Relaxed structures: P-6m2 NbN(10-10) on Fm-3m SrO(100)

8 cells of NbN(10-10) on 5 of SrO(100), with [1-21-3] along [01-3]; the film is strained by +0.2% and −2.4% in the plane and +0.7% along its normal. The learned potential PET-MAD placed the film on the substrate, for up to three pairs of terminations. DFT then relaxed up to 6 Å on each side of the interface, with the rest of the substrate held and the rest of the film rigid, and the same atoms of each slab alone.

The interface (40 N, 40 Nb, 35 O and 35 Sr atoms), relaxed in r2SCAN+rVV10:
150
Lattice="3.6408 7.2816 0 -7.2816 3.6408 0 0 0 43.2" pbc="T T F"
Sr 0 0 7.005
Sr -3.641 3.641 7.005
Sr 0 3.641 7.005
Sr -3.641 7.282 7.005
Sr 0 7.282 7.005
O -1.821 1.816 7.075
O -5.462 5.457 7.075
O -1.822 5.457 7.075
O 1.819 5.457 7.075
O -1.822 9.098 7.075
O -0.001 0.001 9.556
Sr -1.82 1.822 9.555
O -3.642 3.642 9.556
O -0.001 3.642 9.556
Sr -5.461 5.463 9.555
Sr -1.82 5.463 9.555
Sr 1.821 5.463 9.555
O -3.642 7.283 9.556
O -0.001 7.283 9.556
Sr -1.82 9.104 9.555
Sr 0 0 12.136
O -1.82 1.82 12.136
Sr -3.641 3.641 12.136
Sr 0 3.641 12.136
O -5.461 5.461 12.136
O -1.82 5.461 12.136
O 1.82 5.461 12.136
Sr -3.641 7.282 12.136
Sr 0 7.282 12.136
O -1.82 9.102 12.136
O 0 0 14.71
Sr -1.82 1.82 14.71
O -3.641 3.641 14.71
O 0 3.641 14.71
Sr -5.461 5.461 14.71
Sr -1.82 5.461 14.71
Sr 1.82 5.461 14.71
O -3.641 7.282 14.71
O 0 7.282 14.71
Sr -1.82 9.102 14.71
Sr 0 0 17.285
O -1.82 1.82 17.285
Sr -3.641 3.641 17.285
Sr 0 3.641 17.285
O -5.461 5.461 17.285
O -1.82 5.461 17.285
O 1.82 5.461 17.285
Sr -3.641 7.282 17.285
Sr 0 7.282 17.285
O -1.82 9.102 17.285
Sr -5.462 5.463 19.85
Sr -1.821 5.46 19.848
O 0.008 7.284 19.85
O -0.001 0.005 19.866
Sr -1.819 1.822 19.862
O -3.642 3.633 19.859
O -0.005 3.642 19.869
Sr 1.824 5.46 19.852
O -3.637 7.28 19.877
Sr -1.821 9.101 19.852
O -1.818 5.441 22.284
O -5.491 5.461 22.271
O 1.848 5.504 22.285
O -1.791 9.064 22.302
O -1.844 1.837 22.354
Sr -3.655 3.61 22.44
Sr 0.021 7.285 22.43
Sr -0.004 0.014 22.456
Sr -0.023 3.66 22.452
Sr -3.615 7.277 22.451
N -0.305 1.016 25.246
N -3.967 2.898 25.237
N 0.559 7.395 25.228
N -1.218 3.775 25.251
N 1.476 4.644 25.299
N -4.857 5.603 25.32
N -2.172 6.533 25.285
N -3.091 9.237 25.275
Nb -2.147 1.952 25.831
Nb 0.583 2.855 25.933
Nb -5.79 3.775 25.913
Nb -3.056 4.694 25.92
Nb -0.335 5.589 25.909
Nb 2.393 6.491 25.897
Nb -1.248 8.332 25.878
Nb -3.975 7.415 25.96
N -2.604 3.315 27.639
N -0.785 6.963 27.647
N 1.941 7.867 27.63
N -1.693 9.69 27.646
N 0.12 4.224 27.664
N -6.25 5.134 27.664
N -3.512 6.049 27.679
N -4.431 8.781 27.669
Nb -0.794 2.403 28.506
Nb -4.424 4.225 28.516
Nb -1.695 5.137 28.516
Nb 1.031 6.051 28.511
Nb -5.34 6.957 28.527
Nb -2.601 7.872 28.518
Nb 0.127 8.78 28.496
Nb -3.52 10.599 28.512
N -0.331 1.042 30.231
N -3.972 2.862 30.231
N -1.241 3.773 30.231
N 1.49 4.683 30.231
N -4.882 5.593 30.231
N -2.151 6.503 30.231
N 0.58 7.413 30.231
N -3.061 9.234 30.231
Nb -2.154 1.952 31.094
Nb 0.576 2.862 31.094
Nb -5.795 3.772 31.094
Nb -3.065 4.683 31.094
Nb -0.334 5.593 31.094
Nb 2.397 6.503 31.094
Nb -3.975 7.413 31.094
Nb -1.244 8.323 31.094
N -2.611 3.316 32.802
N 0.12 4.226 32.802
N -6.252 5.137 32.802
N -3.521 6.047 32.802
N -0.791 6.957 32.802
N 1.94 7.867 32.802
N -4.431 8.777 32.802
N -1.701 9.688 32.802
Nb -0.791 2.406 33.672
Nb -4.432 4.227 33.672
Nb -1.701 5.137 33.672
Nb 1.029 6.047 33.672
Nb -5.342 6.957 33.672
Nb -2.611 7.867 33.672
Nb 0.119 8.777 33.672
Nb -3.522 10.598 33.672
N -0.336 1.041 35.353
N -3.977 2.862 35.353
N -1.246 3.772 35.353
N 1.485 4.682 35.353
N -4.887 5.592 35.353
N -2.156 6.503 35.353
N 0.574 7.413 35.353
N -3.066 9.233 35.353
Nb -2.155 1.954 36.231
Nb 0.576 2.865 36.231
Nb -5.796 3.775 36.231
Nb -3.065 4.685 36.231
Nb -0.334 5.595 36.231
Nb 2.396 6.505 36.231
Nb -3.975 7.416 36.231
Nb -1.245 8.326 36.231

The strained slab of P-6m2 NbN(10-10) alone (40 N and 40 Nb atoms), relaxed in r2SCAN+rVV10:
80
Lattice="3.6408 7.2816 0 -7.2816 3.6408 0 0 0 24" pbc="T T F"
N -0.331 1.044 6.525
N -3.972 2.865 6.525
N -1.241 3.775 6.525
N 1.49 4.685 6.525
N -4.882 5.595 6.525
N -2.151 6.506 6.525
N 0.579 7.416 6.525
N -3.061 9.236 6.525
Nb -2.151 1.956 7.136
Nb 0.579 2.866 7.136
Nb -5.792 3.776 7.136
Nb -3.062 4.686 7.136
Nb -0.331 5.596 7.136
Nb 2.4 6.507 7.136
Nb -3.972 7.417 7.136
Nb -1.241 8.327 7.136
N -2.607 3.319 8.901
N 0.124 4.229 8.901
N -6.247 5.14 8.901
N -3.517 6.05 8.901
N -0.786 6.96 8.901
N 1.945 7.87 8.901
N -4.427 8.78 8.901
N -1.696 9.69 8.901
Nb -0.786 2.409 9.758
Nb -4.427 4.23 9.758
Nb -1.696 5.14 9.758
Nb 1.034 6.05 9.758
Nb -5.337 6.96 9.758
Nb -2.606 7.87 9.758
Nb 0.124 8.781 9.758
Nb -3.516 10.601 9.758
N -0.33 1.044 11.48
N -3.97 2.864 11.48
N -1.24 3.775 11.48
N 1.491 4.685 11.48
N -4.88 5.595 11.48
N -2.15 6.505 11.48
N 0.581 7.415 11.48
N -3.06 9.236 11.48
Nb -2.153 1.954 12.342
Nb 0.577 2.864 12.342
Nb -5.794 3.775 12.342
Nb -3.063 4.685 12.342
Nb -0.333 5.595 12.342
Nb 2.398 6.505 12.342
Nb -3.974 7.415 12.342
Nb -1.243 8.325 12.342
N -2.61 3.318 14.051
N 0.121 4.229 14.051
N -6.251 5.139 14.051
N -3.52 6.049 14.051
N -0.789 6.959 14.051
N 1.941 7.869 14.051
N -4.43 8.78 14.051
N -1.7 9.69 14.051
Nb -0.79 2.408 14.921
Nb -4.431 4.229 14.921
Nb -1.7 5.139 14.921
Nb 1.031 6.049 14.921
Nb -5.341 6.959 14.921
Nb -2.61 7.869 14.921
Nb 0.12 8.78 14.921
Nb -3.52 10.6 14.921
N -0.335 1.043 16.602
N -3.975 2.864 16.602
N -1.245 3.774 16.602
N 1.486 4.684 16.602
N -4.886 5.594 16.602
N -2.155 6.505 16.602
N 0.575 7.415 16.602
N -3.065 9.235 16.602
Nb -2.154 1.956 17.48
Nb 0.577 2.867 17.48
Nb -5.795 3.777 17.48
Nb -3.064 4.687 17.48
Nb -0.333 5.597 17.48
Nb 2.397 6.508 17.48
Nb -3.974 7.418 17.48
Nb -1.244 8.328 17.48
